Relaxed structures from a DFT study of SiFN(CH3)2 adsorbed on Si-terminated tetragonal MoSi2(112)

They can include metastable forms and reference structures, such as a clean host or a free molecule. Learned potentials proposed many of the starting structures, and made any amorphous part.

A slab (C2FH6Mo24NSi61), relaxed in rev-vdW-DF2 with the first 48 atoms held:
95
Lattice="12.8556 0 0 -3.222 9.6417 0 0 0 25" pbc="T T F"
Si 3.178 3.18 6
Si 9.606 3.18 6
Si -0.039 6.394 6
Si 6.389 6.394 6
Si 3.172 9.608 6
Si 9.6 9.608 6
Si 5.609 2.397 6.673
Si 12.036 2.397 6.673
Si 2.392 5.611 6.673
Si 8.82 5.611 6.673
Si -0.825 8.825 6.673
Si 5.603 8.825 6.673
Mo 1.581 1.583 7.321
Mo 8.009 1.583 7.321
Mo 4.793 4.797 7.321
Mo 11.22 4.797 7.321
Mo 1.576 8.011 7.321
Mo 8.004 8.011 7.321
Si 3.982 0.769 7.968
Si 10.41 0.769 7.968
Si 0.765 3.983 7.968
Si 7.193 3.983 7.968
Si 3.977 7.197 7.968
Si 10.404 7.197 7.968
Si 3.196 3.199 8.641
Si 9.624 3.199 8.641
Si -0.02 6.413 8.641
Si 6.407 6.413 8.641
Si 3.191 9.627 8.641
Si 9.619 9.627 8.641
Mo 5.597 2.385 9.289
Mo 12.024 2.385 9.289
Mo 2.38 5.599 9.289
Mo 8.808 5.599 9.289
Mo -0.836 8.813 9.289
Mo 5.591 8.813 9.289
Si 1.57 1.571 9.937
Si 7.997 1.571 9.937
Si 4.781 4.785 9.937
Si 11.209 4.785 9.937
Si 1.564 7.999 9.937
Si 7.992 7.999 9.937
Si 4 0.787 10.609
Si 10.428 0.787 10.609
Si 0.784 4.001 10.609
Si 7.212 4.001 10.609
Si 3.995 7.215 10.609
Si 10.423 7.215 10.609
Mo 3.201 3.189 11.278
Mo 9.611 3.195 11.291
Mo -0.036 6.411 11.257
Mo 6.396 6.399 11.265
Mo 3.181 9.61 11.267
Mo 9.629 9.627 11.307
Si 12.05 2.377 11.846
Si 2.355 5.633 11.838
Si 5.583 2.393 11.87
Si 8.816 5.615 11.859
Si -0.824 8.826 11.859
Si 5.604 8.812 11.856
Si 1.615 1.61 12.552
Si 4.857 4.785 12.623
Si 8.005 1.56 12.719
Si 11.203 4.817 12.672
Si 1.593 7.975 12.737
Si 7.994 8.002 12.731
Mo 0.765 4.002 13.112
Mo 4.03 0.792 13.176
Mo 10.458 0.79 13.174
Mo 7.227 4.018 13.195
Mo -2.411 7.237 13.18
Mo 4.024 7.22 13.181
Si 9.542 3.198 13.886
Si 0.014 6.276 13.871
Si 6.393 6.415 13.856
Si 3.196 9.574 13.863
Si 9.621 9.623 13.899
Si 2.835 5.189 14.187
Si 5.756 2.322 14.343
Si 11.83 2.713 14.348
Si -0.491 8.585 14.307
Si 5.657 8.895 14.345
Si 2.841 2.791 14.364
Si 8.787 5.789 14.357
Si 1.21 1.493 15.483
N -0.416 2.385 16.128
H 0.507 4.292 16.284
H 11.371 0.565 16.396
F 1.529 0.725 16.899
C -0.108 3.62 16.898
C 11.584 1.489 16.95
H 10.629 1.995 17.162
H -1.045 4.137 17.161
H 0.433 3.353 17.818
H 12.097 1.247 17.891

A slab (C2FH6Mo24NSi61), relaxed in rev-vdW-DF2 with the first 48 atoms held:
95
Lattice="12.8556 0 0 -3.222 9.6417 0 0 0 25" pbc="T T F"
Si 3.178 3.18 6
Si 9.606 3.18 6
Si -0.039 6.394 6
Si 6.389 6.394 6
Si 3.172 9.608 6
Si 9.6 9.608 6
Si 5.609 2.397 6.673
Si 12.036 2.397 6.673
Si 2.392 5.611 6.673
Si 8.82 5.611 6.673
Si -0.825 8.825 6.673
Si 5.603 8.825 6.673
Mo 1.581 1.583 7.321
Mo 8.009 1.583 7.321
Mo 4.793 4.797 7.321
Mo 11.22 4.797 7.321
Mo 1.576 8.011 7.321
Mo 8.004 8.011 7.321
Si 3.982 0.769 7.968
Si 10.41 0.769 7.968
Si 0.765 3.983 7.968
Si 7.193 3.983 7.968
Si 3.977 7.197 7.968
Si 10.404 7.197 7.968
Si 3.196 3.199 8.641
Si 9.624 3.199 8.641
Si -0.02 6.413 8.641
Si 6.407 6.413 8.641
Si 3.191 9.627 8.641
Si 9.619 9.627 8.641
Mo 5.597 2.385 9.289
Mo 12.024 2.385 9.289
Mo 2.38 5.599 9.289
Mo 8.808 5.599 9.289
Mo -0.836 8.813 9.289
Mo 5.591 8.813 9.289
Si 1.57 1.571 9.937
Si 7.997 1.571 9.937
Si 4.781 4.785 9.937
Si 11.209 4.785 9.937
Si 1.564 7.999 9.937
Si 7.992 7.999 9.937
Si 4 0.787 10.609
Si 10.428 0.787 10.609
Si 0.784 4.001 10.609
Si 7.212 4.001 10.609
Si 3.995 7.215 10.609
Si 10.423 7.215 10.609
Mo 3.194 3.167 11.289
Mo 9.606 3.189 11.256
Mo -0.027 6.417 11.282
Mo 6.399 6.399 11.265
Mo 3.171 9.619 11.283
Mo 9.621 9.614 11.262
Si 8.82 5.619 11.844
Si -0.832 8.833 11.843
Si 5.621 2.415 11.856
Si 2.397 5.61 11.865
Si 5.611 8.843 11.852
Si 12.014 2.387 11.97
Si 1.601 1.557 12.539
Si 8.042 1.569 12.71
Si 11.244 4.744 12.714
Si 4.847 4.811 12.723
Si 1.594 7.992 12.701
Si 8.01 7.969 12.712
Mo 4.021 0.817 13.243
Mo 10.418 0.764 13.151
Mo 0.862 4.006 13.171
Mo 7.259 4.032 13.173
Mo 4.018 7.245 13.174
Mo -2.417 7.259 13.177
Si 3.27 3.239 13.817
Si 9.717 3.077 13.902
Si -0.018 6.265 13.873
Si 6.451 6.338 13.876
Si 3.21 9.531 13.882
Si 9.563 9.611 13.856
Si 6.029 2.213 14.309
Si 9.18 5.426 14.286
Si 2.612 5.565 14.35
Si -0.511 8.522 14.332
Si 5.896 8.671 14.325
Si 0.859 2.069 14.814
Si 2.955 1.17 15.529
H 1.59 8.723 16.241
N -0.521 9.02 16.187
H -2.617 9.098 16.526
F 3.682 1.806 16.848
C 0.706 8.511 16.862
H 0.621 7.422 17.001
C -1.713 8.708 17.01
H -1.816 7.617 17.115
H 0.824 9.007 17.836
H -1.6 9.167 18.004

A slab (C2FH6Mo24NSi61), relaxed in rev-vdW-DF2 with the first 48 atoms held:
95
Lattice="12.8556 0 0 -3.222 9.6417 0 0 0 25" pbc="T T F"
Si 3.178 3.18 6
Si 9.606 3.18 6
Si -0.039 6.394 6
Si 6.389 6.394 6
Si 3.172 9.608 6
Si 9.6 9.608 6
Si 5.609 2.397 6.673
Si 12.036 2.397 6.673
Si 2.392 5.611 6.673
Si 8.82 5.611 6.673
Si -0.825 8.825 6.673
Si 5.603 8.825 6.673
Mo 1.581 1.583 7.321
Mo 8.009 1.583 7.321
Mo 4.793 4.797 7.321
Mo 11.22 4.797 7.321
Mo 1.576 8.011 7.321
Mo 8.004 8.011 7.321
Si 3.982 0.769 7.968
Si 10.41 0.769 7.968
Si 0.765 3.983 7.968
Si 7.193 3.983 7.968
Si 3.977 7.197 7.968
Si 10.404 7.197 7.968
Si 3.196 3.199 8.641
Si 9.624 3.199 8.641
Si -0.02 6.413 8.641
Si 6.407 6.413 8.641
Si 3.191 9.627 8.641
Si 9.619 9.627 8.641
Mo 5.597 2.385 9.289
Mo 12.024 2.385 9.289
Mo 2.38 5.599 9.289
Mo 8.808 5.599 9.289
Mo -0.836 8.813 9.289
Mo 5.591 8.813 9.289
Si 1.57 1.571 9.937
Si 7.997 1.571 9.937
Si 4.781 4.785 9.937
Si 11.209 4.785 9.937
Si 1.564 7.999 9.937
Si 7.992 7.999 9.937
Si 4 0.787 10.609
Si 10.428 0.787 10.609
Si 0.784 4.001 10.609
Si 7.212 4.001 10.609
Si 3.995 7.215 10.609
Si 10.423 7.215 10.609
Mo 3.181 3.186 11.281
Mo 9.617 3.203 11.293
Mo -0.03 6.383 11.277
Mo 6.393 6.409 11.27
Mo 3.173 9.618 11.271
Mo 9.629 9.624 11.298
Si 5.599 2.407 11.866
Si 12.053 2.374 11.857
Si 2.38 5.622 11.875
Si 8.818 5.617 11.868
Si -0.818 8.805 11.868
Si 5.601 8.826 11.852
Si 1.638 1.546 12.523
Si 7.985 1.559 12.678
Si 4.807 4.818 12.685
Si 11.195 4.842 12.657
Si 1.581 7.983 12.73
Si 7.983 8.014 12.714
Mo 4.024 0.81 13.172
Mo 10.44 0.81 13.159
Mo 0.823 3.95 13.223
Mo 7.207 4.046 13.174
Mo -2.396 7.248 13.19
Mo 4.02 7.264 13.173
Si 3.264 3.171 13.852
Si 9.417 3.175 13.885
Si 0.021 6.311 13.883
Si 6.36 6.427 13.876
Si 3.185 9.604 13.875
Si 9.596 9.63 13.884
Si 11.63 2.877 14.332
Si -0.498 8.638 14.348
Si 5.661 8.92 14.345
Si 5.817 2.325 14.377
Si 2.697 5.511 14.378
Si 8.71 5.891 14.367
Si 1.026 1.99 14.963
N -0.574 2.472 16.054
H 11.42 0.541 16.232
F 1.955 1.704 16.281
H 0.197 4.436 16.327
C 11.633 1.415 16.86
C -0.312 3.658 16.911
H 10.682 1.789 17.273
H -1.265 4.058 17.292
H 12.301 1.128 17.686
H 0.328 3.361 17.755

A slab (C2FH6Mo24NSi61), relaxed in rev-vdW-DF2 with the first 48 atoms held:
95
Lattice="12.8556 0 0 -3.222 9.6417 0 0 0 25" pbc="T T F"
Si 3.178 3.18 6
Si 9.606 3.18 6
Si -0.039 6.394 6
Si 6.389 6.394 6
Si 3.172 9.608 6
Si 9.6 9.608 6
Si 5.609 2.397 6.673
Si 12.036 2.397 6.673
Si 2.392 5.611 6.673
Si 8.82 5.611 6.673
Si -0.825 8.825 6.673
Si 5.603 8.825 6.673
Mo 1.581 1.583 7.321
Mo 8.009 1.583 7.321
Mo 4.793 4.797 7.321
Mo 11.22 4.797 7.321
Mo 1.576 8.011 7.321
Mo 8.004 8.011 7.321
Si 3.982 0.769 7.968
Si 10.41 0.769 7.968
Si 0.765 3.983 7.968
Si 7.193 3.983 7.968
Si 3.977 7.197 7.968
Si 10.404 7.197 7.968
Si 3.196 3.199 8.641
Si 9.624 3.199 8.641
Si -0.02 6.413 8.641
Si 6.407 6.413 8.641
Si 3.191 9.627 8.641
Si 9.619 9.627 8.641
Mo 5.597 2.385 9.289
Mo 12.024 2.385 9.289
Mo 2.38 5.599 9.289
Mo 8.808 5.599 9.289
Mo -0.836 8.813 9.289
Mo 5.591 8.813 9.289
Si 1.57 1.571 9.937
Si 7.997 1.571 9.937
Si 4.781 4.785 9.937
Si 11.209 4.785 9.937
Si 1.564 7.999 9.937
Si 7.992 7.999 9.937
Si 4 0.787 10.609
Si 10.428 0.787 10.609
Si 0.784 4.001 10.609
Si 7.212 4.001 10.609
Si 3.995 7.215 10.609
Si 10.423 7.215 10.609
Mo 3.171 3.193 11.331
Mo 9.616 3.192 11.271
Mo -0.027 6.401 11.281
Mo 6.398 6.404 11.268
Mo 3.184 9.617 11.252
Mo 9.608 9.619 11.261
Si 12.047 2.366 11.827
Si 5.609 8.834 11.847
Si 5.608 2.408 11.868
Si 2.42 5.589 11.869
Si 8.815 5.611 11.857
Si -0.836 8.833 11.864
Si 1.569 8.038 12.619
Si 1.588 1.592 12.736
Si 8.006 1.568 12.695
Si 11.196 4.82 12.694
Si 7.996 8.016 12.724
Si 4.781 4.821 12.763
Mo 4.047 0.768 13.157
Mo 10.435 0.804 13.174
Mo 0.771 4.049 13.225
Mo 7.228 4.03 13.169
Mo -2.412 7.25 13.18
Mo 4.016 7.259 13.165
Si 3.188 9.573 13.848
Si 12.82 0.045 13.855
Si 3.446 3.085 13.943
Si 9.525 3.231 13.871
Si -0.107 6.439 13.862
Si 6.376 6.41 13.862
Si 11.829 2.667 14.25
Si 5.68 8.851 14.338
Si 5.912 2.241 14.382
Si 8.766 5.791 14.357
Si 2.178 6.085 14.373
Si -0.882 9.012 14.37
Si 1.768 3.674 15.412
H 4.352 5.013 16.149
N 2.249 5.303 16.188
H 0.21 5.731 16.632
F 1.479 2.762 16.726
C 3.583 5.387 16.837
C 1.203 5.856 17.09
H 3.805 6.437 17.083
H 1.386 6.928 17.259
H 3.581 4.782 17.756
H 1.224 5.319 18.05

A slab (C2FH6Mo24NSi61), relaxed in rev-vdW-DF2 with the first 48 atoms held:
95
Lattice="12.8556 0 0 -3.222 9.6417 0 0 0 25" pbc="T T F"
Si 3.178 3.18 6
Si 9.606 3.18 6
Si -0.039 6.394 6
Si 6.389 6.394 6
Si 3.172 9.608 6
Si 9.6 9.608 6
Si 5.609 2.397 6.673
Si 12.036 2.397 6.673
Si 2.392 5.611 6.673
Si 8.82 5.611 6.673
Si -0.825 8.825 6.673
Si 5.603 8.825 6.673
Mo 1.581 1.583 7.321
Mo 8.009 1.583 7.321
Mo 4.793 4.797 7.321
Mo 11.22 4.797 7.321
Mo 1.576 8.011 7.321
Mo 8.004 8.011 7.321
Si 3.982 0.769 7.968
Si 10.41 0.769 7.968
Si 0.765 3.983 7.968
Si 7.193 3.983 7.968
Si 3.977 7.197 7.968
Si 10.404 7.197 7.968
Si 3.196 3.199 8.641
Si 9.624 3.199 8.641
Si -0.02 6.413 8.641
Si 6.407 6.413 8.641
Si 3.191 9.627 8.641
Si 9.619 9.627 8.641
Mo 5.597 2.385 9.289
Mo 12.024 2.385 9.289
Mo 2.38 5.599 9.289
Mo 8.808 5.599 9.289
Mo -0.836 8.813 9.289
Mo 5.591 8.813 9.289
Si 1.57 1.571 9.937
Si 7.997 1.571 9.937
Si 4.781 4.785 9.937
Si 11.209 4.785 9.937
Si 1.564 7.999 9.937
Si 7.992 7.999 9.937
Si 4 0.787 10.609
Si 10.428 0.787 10.609
Si 0.784 4.001 10.609
Si 7.212 4.001 10.609
Si 3.995 7.215 10.609
Si 10.423 7.215 10.609
Mo 3.186 3.186 11.259
Mo 9.617 3.184 11.258
Mo -0.029 6.4 11.263
Mo 6.399 6.412 11.266
Mo 3.186 9.616 11.26
Mo 9.612 9.618 11.273
Si 5.612 2.402 11.85
Si 12.017 2.413 11.856
Si 2.39 5.612 11.853
Si 8.82 5.618 11.858
Si -0.824 8.823 11.854
Si 5.611 8.827 11.921
Si 1.626 1.573 12.676
Si 8.017 1.559 12.729
Si 4.799 4.776 12.737
Si 11.24 4.782 12.731
Si 1.584 7.993 12.728
Si 7.995 8.007 12.736
Mo 4.027 0.81 13.174
Mo 10.463 0.832 13.228
Mo 0.824 4.036 13.174
Mo 7.236 4.022 13.168
Mo -2.408 7.231 13.17
Mo 3.999 7.223 13.151
Si 9.647 3.165 13.826
Si 6.446 6.351 13.847
Si 3.228 3.152 13.86
Si 0.003 6.356 13.861
Si 9.642 9.529 13.855
Si 3.22 9.577 13.851
Si -0.398 2.205 14.298
Si 5.835 2.304 14.335
Si 2.625 5.522 14.341
Si -0.566 8.703 14.333
Si 9.076 5.483 14.355
Si 5.704 8.558 14.525
Si 9.911 0.684 15.692
H 8.568 8.322 16.069
F 8.816 1.69 16.36
N 10.978 0.391 17.008
C 8.619 8.866 17.025
H 9.674 9.146 17.206
H 8.31 8.16 17.819
H 10.281 1.983 18.204
C 10.928 1.102 18.278
H 11.941 1.433 18.567
H 10.54 0.452 19.084
